Relaxed structures: Mo2Ga2C

In Mo2Ga2C, one Mo atom in 16 was replaced by Ti, Fe or Re. All runs used one cell of 40 atoms, in which the atoms and the lattice relaxed.

Mo2Ga2C (P63/mmc), relaxed in HSE12:
{"group": "P6_3/mmc", "cell": {"a": 3.036, "c": 17.886}, "sites": [["C", "2a", 0, 0, 0], ["Ga", "4f", "1/3", "2/3", 0.6811], ["Mo", "4f", "1/3", "2/3", 0.0641]]}

Ti substituting for Mo in Mo2Ga2C (P63/mmc), 1 in 16, relaxed in r2SCAN:
{"group": "P3m1", "cell": {"a": 6.08, "c": 18.025}, "sites": [["C", "1b", "1/3", "2/3", 0.5001], ["C", "1b", "1/3", "2/3", 0.9996], ["C", "3d", 0.3294, 0.1647, 0.9999], ["C", "3d", 0.333, 0.1665, 0.5001], ["Ga", "1a", 0, 0, 0.6817], ["Ga", "1a", 0, 0, 0.8179], ["Ga", "1c", "2/3", "1/3", 0.1815], ["Ga", "1c", "2/3", "1/3", 0.3182], ["Ga", "3d", 0.0009, 0.5005, 0.8177], ["Ga", "3d", 0.1677, 0.3353, 0.1825], ["Ga", "3d", 0.1678, 0.3356, 0.3187], ["Ga", "3d", 0.5001, 0.0001, 0.6815], ["Mo", "1a", 0, 0, 0.4343], ["Mo", "1c", "2/3", "1/3", 0.5658], ["Mo", "1c", "2/3", "1/3", 0.9359], ["Mo", "3d", 0.1657, 0.3315, 0.9343], ["Mo", "3d", 0.1666, 0.3332, 0.5657], ["Mo", "3d", 0.5002, 0.0004, 0.4347], ["Mo", "3d", 0.5009, 0.0017, 0.0648], ["Ti", "1a", 0, 0, 0.0652]]}

Ti substituting for Mo in Mo2Ga2C (P63/mmc), 1 in 16, relaxed in PBEsol:
{"group": "P3m1", "cell": {"a": 6.024, "c": 18.032}, "sites": [["C", "1b", "1/3", "2/3", 0.5001], ["C", "1b", "1/3", "2/3", 0.9996], ["C", "3d", 0.3296, 0.1648, 0.9999], ["C", "3d", 0.333, 0.1665, 0.5001], ["Ga", "1a", 0, 0, 0.6818], ["Ga", "1a", 0, 0, 0.8178], ["Ga", "1c", "2/3", "1/3", 0.1814], ["Ga", "1c", "2/3", "1/3", 0.318], ["Ga", "3d", 0.0007, 0.5004, 0.8178], ["Ga", "3d", 0.1676, 0.3353, 0.3186], ["Ga", "3d", 0.1677, 0.3354, 0.1824], ["Ga", "3d", 0.5001, 0.0001, 0.6816], ["Mo", "1a", 0, 0, 0.4343], ["Mo", "1c", "2/3", "1/3", 0.5658], ["Mo", "1c", "2/3", "1/3", 0.936], ["Mo", "3d", 0.1658, 0.3316, 0.9344], ["Mo", "3d", 0.1666, 0.3332, 0.5657], ["Mo", "3d", 0.5002, 0.0004, 0.4347], ["Mo", "3d", 0.5007, 0.0014, 0.0648], ["Ti", "1a", 0, 0, 0.065]]}

Ti substituting for Mo in Mo2Ga2C (P63/mmc), 1 in 16, relaxed in HSE06:
{"group": "P3m1", "cell": {"a": 6.065, "c": 17.983}, "sites": [["C", "1b", "1/3", "2/3", 0.5002], ["C", "1b", "1/3", "2/3", 0.9999], ["C", "3d", 0.3287, 0.1643, 0.9998], ["C", "3d", 0.333, 0.1665, 0.5001], ["Ga", "1a", 0, 0, 0.6811], ["Ga", "1a", 0, 0, 0.8185], ["Ga", "1c", "2/3", "1/3", 0.1808], ["Ga", "1c", "2/3", "1/3", 0.3189], ["Ga", "3d", 0.0001, 0.5, 0.6807], ["Ga", "3d", 0.0015, 0.5008, 0.8181], ["Ga", "3d", 0.1665, 0.3331, 0.1822], ["Ga", "3d", 0.1677, 0.3354, 0.3195], ["Mo", "1a", 0, 0, 0.4358], ["Mo", "1c", "2/3", "1/3", 0.5644], ["Mo", "1c", "2/3", "1/3", 0.9369], ["Mo", "3d", 0.1655, 0.331, 0.9351], ["Mo", "3d", 0.1666, 0.3332, 0.5643], ["Mo", "3d", 0.5001, 0.0003, 0.4361], ["Mo", "3d", 0.501, 0.0019, 0.0639], ["Ti", "1a", 0, 0, 0.0645]]}

Ti substituting for Mo in Mo2Ga2C (P63/mmc), 1 in 16, relaxed in HSE12:
{"group": "P3m1", "cell": {"a": 6.058, "c": 17.943}, "sites": [["C", "1b", "1/3", "2/3", 0.0003], ["C", "1b", "1/3", "2/3", 0.5001], ["C", "3d", 0.3286, 0.1643, 0.9998], ["C", "3d", 0.3331, 0.1665, 0.5001], ["Ga", "1a", 0, 0, 0.681], ["Ga", "1a", 0, 0, 0.8186], ["Ga", "1c", "2/3", "1/3", 0.1808], ["Ga", "1c", "2/3", "1/3", 0.319], ["Ga", "3d", 0.0002, 0.5001, 0.6806], ["Ga", "3d", 0.0022, 0.5011, 0.8181], ["Ga", "3d", 0.165, 0.33, 0.1822], ["Ga", "3d", 0.1676, 0.3352, 0.3194], ["Mo", "1a", 0, 0, 0.4359], ["Mo", "1c", "2/3", "1/3", 0.5644], ["Mo", "1c", "2/3", "1/3", 0.9369], ["Mo", "3d", 0.1654, 0.3307, 0.9351], ["Mo", "3d", 0.1666, 0.3333, 0.5642], ["Mo", "3d", 0.5001, 0.0003, 0.4362], ["Mo", "3d", 0.501, 0.002, 0.0638], ["Ti", "1a", 0, 0, 0.0645]]}

Fe substituting for Mo in Mo2Ga2C (P63/mmc), 1 in 16, spin-polarized, relaxed in r2SCAN:
{"group": "P3m1", "cell": {"a": 6.073, "c": 17.957}, "sites": [["C", "1b", "1/3", "2/3", 0.0006], ["C", "1b", "1/3", "2/3", 0.4996], ["C", "3d", 0.3233, 0.1617, 0.003], ["C", "3d", 0.3334, 0.1667, 0.4995], ["Fe", "1a", 0, 0, 0.0665], ["Ga", "1a", 0, 0, 0.682], ["Ga", "1a", 0, 0, 0.8185], ["Ga", "1c", "2/3", "1/3", 0.1813], ["Ga", "1c", "2/3", "1/3", 0.3172], ["Ga", "3d", 0.0003, 0.5002, 0.682], ["Ga", "3d", 0.1667, 0.3334, 0.3172], ["Ga", "3d", 0.1669, 0.3337, 0.1801], ["Ga", "3d", 0.5005, 0.0011, 0.8188], ["Mo", "1a", 0, 0, 0.4335], ["Mo", "1c", "2/3", "1/3", 0.5655], ["Mo", "1c", "2/3", "1/3", 0.936], ["Mo", "3d", 0.1643, 0.3285, 0.9357], ["Mo", "3d", "1/6", 0.3333, 0.5654], ["Mo", "3d", 0.5, 0, 0.4337], ["Mo", "3d", 0.5022, 0.0044, 0.0643]]}

Fe substituting for Mo in Mo2Ga2C (P63/mmc), 1 in 16, spin-polarized, relaxed in PBEsol:
{"group": "P3m1", "cell": {"a": 6.016, "c": 17.939}, "sites": [["C", "1b", "1/3", "2/3", 0.001], ["C", "1b", "1/3", "2/3", 0.4994], ["C", "3d", 0.3221, 0.161, 0.0036], ["C", "3d", 0.3335, 0.1667, 0.4994], ["Fe", "1a", 0, 0, 0.0642], ["Ga", "1a", 0, 0, 0.6823], ["Ga", "1a", 0, 0, 0.8188], ["Ga", "1c", "2/3", "1/3", 0.1813], ["Ga", "1c", "2/3", "1/3", 0.3169], ["Ga", "3d", 0.0002, 0.5001, 0.6824], ["Ga", "3d", 0.1654, 0.3309, 0.179], ["Ga", "3d", 0.1663, 0.3326, 0.3164], ["Ga", "3d", 0.501, 0.002, 0.8194], ["Mo", "1a", 0, 0, 0.4333], ["Mo", "1c", "2/3", "1/3", 0.5656], ["Mo", "1c", "2/3", "1/3", 0.9368], ["Mo", "3d", 0, 0.5, 0.4334], ["Mo", "3d", 0.1644, 0.3289, 0.9363], ["Mo", "3d", 0.1667, 0.3334, 0.5655], ["Mo", "3d", 0.5019, 0.0037, 0.0647]]}

Fe substituting for Mo in Mo2Ga2C (P63/mmc), 1 in 16, spin-polarized, relaxed in HSE06:
{"group": "P3m1", "cell": {"a": 6.063, "c": 17.93}, "sites": [["C", "1b", "1/3", "2/3", 0.0005], ["C", "1b", "1/3", "2/3", 0.4997], ["C", "3d", 0.3248, 0.1624, 0.0024], ["C", "3d", 0.3332, 0.1666, 0.4996], ["Fe", "1a", 0, 0, 0.0674], ["Ga", "1a", 0, 0, 0.6812], ["Ga", "1a", 0, 0, 0.8189], ["Ga", "1c", "2/3", "1/3", 0.1806], ["Ga", "1c", "2/3", "1/3", 0.3181], ["Ga", "3d", 0.0003, 0.5001, 0.6809], ["Ga", "3d", 0.1672, 0.3344, 0.3185], ["Ga", "3d", 0.1678, 0.3356, 0.1806], ["Ga", "3d", 0.5002, 0.0004, 0.8188], ["Mo", "1a", 0, 0, 0.4351], ["Mo", "1c", "2/3", "1/3", 0.5641], ["Mo", "1c", "2/3", "1/3", 0.9364], ["Mo", "3d", 0.1637, 0.3273, 0.9363], ["Mo", "3d", 0.1666, 0.3333, 0.5641], ["Mo", "3d", 0.5, 0.0001, 0.4353], ["Mo", "3d", 0.5022, 0.0043, 0.0628]]}

Fe substituting for Mo in Mo2Ga2C (P63/mmc), 1 in 16, spin-polarized, relaxed in HSE12:
{"group": "P3m1", "cell": {"a": 6.052, "c": 17.908}, "sites": [["C", "1b", "1/3", "2/3", 0.0006], ["C", "1b", "1/3", "2/3", 0.4997], ["C", "3d", 0.325, 0.1625, 0.0022], ["C", "3d", 0.3332, 0.1666, 0.4996], ["Fe", "1a", 0, 0, 0.0679], ["Ga", "1a", 0, 0, 0.6814], ["Ga", "1a", 0, 0, 0.8191], ["Ga", "1c", "2/3", "1/3", 0.1804], ["Ga", "1c", "2/3", "1/3", 0.3179], ["Ga", "3d", 0.0003, 0.5002, 0.681], ["Ga", "3d", 0.1672, 0.3344, 0.3185], ["Ga", "3d", 0.1682, 0.3364, 0.1807], ["Ga", "3d", 0.5002, 0.0004, 0.8188], ["Mo", "1a", 0, 0, 0.4349], ["Mo", "1c", "2/3", "1/3", 0.5644], ["Mo", "1c", "2/3", "1/3", 0.9362], ["Mo", "3d", 0.0001, 0.5, 0.435], ["Mo", "3d", 0.1636, 0.3272, 0.9363], ["Mo", "3d", 0.1667, 0.3334, 0.5643], ["Mo", "3d", 0.5023, 0.0046, 0.0626]]}

Re substituting for Mo in Mo2Ga2C (P63/mmc), 1 in 16, relaxed in r2SCAN:
{"group": "P3m1", "cell": {"a": 6.079, "c": 17.971}, "sites": [["C", "1b", "1/3", "2/3", 0.0002], ["C", "1b", "1/3", "2/3", 0.4997], ["C", "3d", 0.3334, 0.1667, 0.0009], ["C", "3d", 0.3335, 0.1667, 0.4997], ["Ga", "1a", 0, 0, 0.6819], ["Ga", "1a", 0, 0, 0.8183], ["Ga", "1c", "2/3", "1/3", 0.1819], ["Ga", "1c", "2/3", "1/3", 0.3179], ["Ga", "3d", 0, 0.5, 0.682], ["Ga", "3d", 0.1662, 0.3324, 0.3176], ["Ga", "3d", 0.1662, 0.3324, 0.181], ["Ga", "3d", 0.5002, 0.0005, 0.8186], ["Mo", "1a", 0, 0, 0.4339], ["Mo", "1c", "2/3", "1/3", 0.5655], ["Mo", "1c", "2/3", "1/3", 0.9349], ["Mo", "3d", 0.0001, 0.5, 0.4339], ["Mo", "3d", 0.0003, 0.5001, 0.0662], ["Mo", "3d", 0.1662, 0.3324, 0.9348], ["Mo", "3d", 0.1667, 0.3334, 0.5654], ["Re", "1a", 0, 0, 0.0653]]}

Re substituting for Mo in Mo2Ga2C (P63/mmc), 1 in 16, relaxed in PBEsol:
{"group": "P3m1", "cell": {"a": 6.019, "c": 18.0}, "sites": [["C", "1b", "1/3", "2/3", 0.0001], ["C", "1b", "1/3", "2/3", 0.4997], ["C", "3d", 0.3333, 0.1666, 0.0008], ["C", "3d", 0.3335, 0.1667, 0.4997], ["Ga", "1a", 0, 0, 0.6819], ["Ga", "1a", 0, 0, 0.8182], ["Ga", "1c", "2/3", "1/3", 0.182], ["Ga", "1c", "2/3", "1/3", 0.3179], ["Ga", "3d", 0, 0.5, 0.6821], ["Ga", "3d", 0.1663, 0.3326, 0.3176], ["Ga", "3d", 0.1663, 0.3327, 0.1813], ["Ga", "3d", 0.5002, 0.0005, 0.8184], ["Mo", "1a", 0, 0, 0.4339], ["Mo", "1c", "2/3", "1/3", 0.5656], ["Mo", "1c", "2/3", "1/3", 0.9349], ["Mo", "3d", 0.0001, 0.5, 0.4339], ["Mo", "3d", 0.0004, 0.5002, 0.0662], ["Mo", "3d", 0.1662, 0.3325, 0.9347], ["Mo", "3d", 0.1667, 0.3334, 0.5655], ["Re", "1a", 0, 0, 0.0654]]}

Re substituting for Mo in Mo2Ga2C (P63/mmc), 1 in 16, relaxed in HSE06:
{"group": "P3m1", "cell": {"a": 6.065, "c": 17.927}, "sites": [["C", "1b", "1/3", "2/3", 0.0002], ["C", "1b", "1/3", "2/3", 0.4998], ["C", "3d", 0.3334, 0.1667, 0.4997], ["C", "3d", 0.3341, 0.1671, 0.0007], ["Ga", "1a", 0, 0, 0.6812], ["Ga", "1a", 0, 0, 0.8189], ["Ga", "1c", "2/3", "1/3", 0.1813], ["Ga", "1c", "2/3", "1/3", 0.3186], ["Ga", "3d", 0.1664, 0.3327, 0.3184], ["Ga", "3d", 0.1665, 0.333, 0.1805], ["Ga", "3d", 0.5, 0, 0.6813], ["Ga", "3d", 0.5002, 0.0003, 0.8191], ["Mo", "1a", 0, 0, 0.4353], ["Mo", "1c", "2/3", "1/3", 0.5641], ["Mo", "1c", "2/3", "1/3", 0.9357], ["Mo", "3d", 0.0001, 0.5, 0.4353], ["Mo", "3d", 0.0003, 0.5002, 0.0652], ["Mo", "3d", 0.1662, 0.3325, 0.9359], ["Mo", "3d", 0.1667, 0.3334, 0.5641], ["Re", "1a", 0, 0, 0.0642]]}

Re substituting for Mo in Mo2Ga2C (P63/mmc), 1 in 16, relaxed in HSE12:
{"group": "P3m1", "cell": {"a": 6.056, "c": 17.892}, "sites": [["C", "1b", "1/3", "2/3", 0.0001], ["C", "1b", "1/3", "2/3", 0.4998], ["C", "3d", 0.3334, 0.1667, 0.4997], ["C", "3d", 0.3343, 0.1672, 0.0007], ["Ga", "1a", 0, 0, 0.6812], ["Ga", "1a", 0, 0, 0.819], ["Ga", "1c", "2/3", "1/3", 0.1813], ["Ga", "1c", "2/3", "1/3", 0.3186], ["Ga", "3d", 0.1664, 0.3327, 0.3184], ["Ga", "3d", 0.1666, 0.3331, 0.1805], ["Ga", "3d", 0.5, 0, 0.6813], ["Ga", "3d", 0.5001, 0.0003, 0.8191], ["Mo", "1a", 0, 0, 0.4353], ["Mo", "1c", "2/3", "1/3", 0.5641], ["Mo", "1c", "2/3", "1/3", 0.9357], ["Mo", "3d", 0, 0.5, 0.4353], ["Mo", "3d", 0.0004, 0.5002, 0.0652], ["Mo", "3d", 0.1662, 0.3324, 0.9359], ["Mo", "3d", 0.1667, 0.3334, 0.5641], ["Re", "1a", 0, 0, 0.0643]]}
